Relaxed structures: Cu3GeTe4

One point defect at a time was put into Cu3GeTe4: Cu vacancy (site 1 of 2); He interstitial. The perfect cell has 32 atoms. Its lattice was held, and the atoms relaxed.

A neutral Cu vacancy (site 1 of 2) in Cu3GeTe4 (I-42m), 32-atom cell, relaxed in r2SCAN:
{"group": "I-4m2", "cell": {"a": 8.383, "c": 23.835}, "sites": [["Cu", "2a", 0, 0, 0], ["Cu", "2c", 0, 0.5, 0.25], ["Cu", "2d", 0, 0.5, 0.75], ["Cu", "16j", 0.2454, 0.2492, 0.3766], ["Ge", "4e", 0, 0, 0.2489], ["Ge", "4f", 0, 0.5, 0.0028], ["Te", "8i", 0, 0.2362, 0.4387], ["Te", "8i", 0, 0.2456, 0.9359], ["Te", "8i", 0, 0.2557, 0.6854], ["Te", "8i", 0, 0.2585, 0.1841]]}

A neutral Cu vacancy (site 1 of 2) in Cu3GeTe4 (I-42m), 32-atom cell, relaxed in PBEsol:
{"group": "I-4m2", "cell": {"a": 8.319, "c": 23.627}, "sites": [["Cu", "2b", 0, 0, 0.5], ["Cu", "2c", 0, 0.5, 0.25], ["Cu", "2d", 0, 0.5, 0.75], ["Cu", "16j", 0.2443, 0.2485, 0.8769], ["Ge", "4e", 0, 0, 0.2517], ["Ge", "4f", 0, 0.5, 0.5027], ["Te", "8i", 0, 0.23, 0.9397], ["Te", "8i", 0, 0.2438, 0.4353], ["Te", "8i", 0, 0.2572, 0.185], ["Te", "8i", 0, 0.2615, 0.6831]]}

A neutral He interstitial in Cu3GeTe4 (I-42m), 32-atom cell, relaxed in r2SCAN:
33
Lattice="-5.9278 -5.9278 0 5.9278 -5.9278 0 0 5.9278 11.9175" pbc="T T T"
Cu 0.036 -5.974 0.032
Ge -2.936 -3.019 0.01
Ge 2.983 -3.028 0.029
Cu 0.019 -0.063 0.01
Te 1.477 -7.43 1.554
Te 4.508 -4.552 1.554
Te -1.42 -4.533 1.554
Te 1.458 -1.502 1.554
Cu 0.033 -8.96 2.974
Cu -2.95 -5.977 2.974
Cu 2.991 -5.989 2.996
Cu 0.021 -3.019 2.996
Te -1.497 -7.507 4.39
Te -4.383 -4.465 4.425
Te 1.544 -4.467 4.419
Te -1.498 -1.581 4.438
Ge -0.001 -6.011 5.944
Cu 3.018 -2.992 5.943
Cu -2.945 -3.028 5.971
Ge 0.028 -0.055 5.967
He 1.494 -4.516 7.426
Te -1.509 -4.465 7.51
Te -4.382 -1.592 7.51
Te 1.542 -1.562 7.509
Te -1.479 1.46 7.509
Cu -0.002 -2.995 8.98
Cu -2.912 -0.084 8.98
Cu 2.984 -0.052 8.953
Cu 0.031 2.902 8.953
Te 1.468 -4.542 10.407
Te -1.416 -1.498 10.432
Te 4.508 -1.502 10.382
Te 1.47 1.387 10.399

A neutral He interstitial in Cu3GeTe4 (I-42m), 32-atom cell, relaxed in PBEsol:
33
Lattice="-5.8824 -5.8824 0 5.8824 -5.8824 0 0 5.8824 11.8135" pbc="T T T"
Cu 0.037 -5.928 0.034
Ge -2.911 -2.993 0.009
Ge 2.958 -3.006 0.028
Cu 0.021 -0.06 0.008
Te 1.455 -7.361 1.553
Te -1.397 -4.509 1.553
Te 4.486 -4.531 1.55
Te 1.434 -1.478 1.55
Cu 0.034 -8.893 2.947
Cu -2.929 -5.931 2.947
Cu 2.969 -5.942 2.972
Cu 0.022 -2.996 2.972
Te -1.496 -7.461 4.337
Te -4.339 -4.421 4.377
Te 1.548 -4.417 4.373
Te -1.501 -1.583 4.389
Ge -0.001 -5.965 5.891
Cu -2.925 -3.007 5.921
Cu 2.998 -2.966 5.894
Ge 0.025 -0.057 5.917
He 1.468 -4.496 7.347
Te -1.506 -4.417 7.458
Te -4.335 -1.588 7.458
Te 1.543 -1.565 7.455
Te -1.483 1.461 7.455
Cu 0 -2.972 8.903
Cu -2.89 -0.082 8.903
Cu 2.961 -0.052 8.874
Cu 0.03 2.88 8.874
Te 1.447 -4.517 10.303
Te -1.392 -1.474 10.333
Te 4.488 -1.476 10.279
Te 1.445 1.363 10.296
